Relaxed structures: LaAgOSe

In LaAgOSe, every La atom was replaced by Sc, Gd or Lu. Each began in the structure of LaAgOSe, and the atoms and the lattice relaxed within its symmetry.

LaAgOSe (P4/nmm), relaxed in PBEsol (VASP):
{"group": "P4/nmm", "origin": 2, "cell": {"a": 4.09, "c": 9.153}, "sites": [["Ag", "2a", 0.25, 0.75, 0], ["La", "2c", 0.25, 0.25, 0.6313], ["O", "2b", 0.25, 0.75, 0.5], ["Se", "2c", 0.25, 0.25, 0.1971]]}

LaAgOSe (P4/nmm), relaxed in LDA (GPAW):
{"group": "P4/nmm", "origin": 2, "cell": {"a": 4.057, "c": 9.039}, "sites": [["Ag", "2a", 0.25, 0.75, 0], ["La", "2c", 0.25, 0.25, 0.6331], ["O", "2b", 0.25, 0.75, 0.5], ["Se", "2c", 0.25, 0.25, 0.1971]]}

ScAgOSe (P4/nmm), unstable to distortion according to a learned potential, relaxed in PBEsol (VASP):
{"group": "P4/nmm", "origin": 2, "cell": {"a": 3.752, "c": 9.175}, "sites": [["Ag", "2a", 0.25, 0.75, 0], ["O", "2b", 0.25, 0.75, 0.5], ["Sc", "2c", 0.25, 0.25, 0.6055], ["Se", "2c", 0.25, 0.25, 0.22]]}

ScAgOSe (P4/nmm), unstable to distortion according to a learned potential, relaxed in r2SCAN (VASP):
{"group": "P4/nmm", "origin": 2, "cell": {"a": 3.781, "c": 9.342}, "sites": [["Ag", "2a", 0.25, 0.75, 0], ["O", "2b", 0.25, 0.75, 0.5], ["Sc", "2c", 0.25, 0.25, 0.6038], ["Se", "2c", 0.25, 0.25, 0.22]]}

LuAgOSe (P4/nmm), unstable to distortion according to a learned potential, relaxed in PBEsol (VASP):
{"group": "P4/nmm", "origin": 2, "cell": {"a": 3.856, "c": 9.226}, "sites": [["Ag", "2a", 0.25, 0.75, 0], ["Lu", "2c", 0.25, 0.25, 0.6159], ["O", "2b", 0.25, 0.75, 0.5], ["Se", "2c", 0.25, 0.25, 0.2129]]}

LuAgOSe (P4/nmm), unstable to distortion according to a learned potential, relaxed in LDA (GPAW):
{"group": "P4/nmm", "origin": 2, "cell": {"a": 3.808, "c": 9.142}, "sites": [["Ag", "2a", 0.25, 0.75, 0], ["Lu", "2c", 0.25, 0.25, 0.6165], ["O", "2b", 0.25, 0.75, 0.5], ["Se", "2c", 0.25, 0.25, 0.2141]]}

LuAgOSe (P4/nmm), unstable to distortion according to a learned potential, relaxed in r2SCAN (VASP):
{"group": "P4/nmm", "origin": 2, "cell": {"a": 3.886, "c": 9.415}, "sites": [["Ag", "2a", 0.25, 0.75, 0], ["Lu", "2c", 0.25, 0.25, 0.6134], ["O", "2b", 0.25, 0.75, 0.5], ["Se", "2c", 0.25, 0.25, 0.213]]}

GdAgOSe (P4/nmm), held on the lattice of LaAgOSe, spin-polarized, relaxed in PBEsol (VASP):
{"group": "P4/nmm", "origin": 2, "cell": {"a": 4.09, "c": 9.153}, "sites": [["Ag", "2a", 0.25, 0.75, 0], ["Gd", "2c", 0.25, 0.25, 0.617], ["O", "2b", 0.25, 0.75, 0.5], ["Se", "2c", 0.25, 0.25, 0.2038]]}

GdAgOSe (P4/nmm), held on the lattice of LaAgOSe, spin-polarized, relaxed in r2SCAN (VASP):
{"group": "P4/nmm", "origin": 2, "cell": {"a": 4.126, "c": 9.412}, "sites": [["Ag", "2a", 0.25, 0.75, 0], ["Gd", "2c", 0.25, 0.25, 0.6141], ["O", "2b", 0.25, 0.75, 0.5], ["Se", "2c", 0.25, 0.25, 0.204]]}
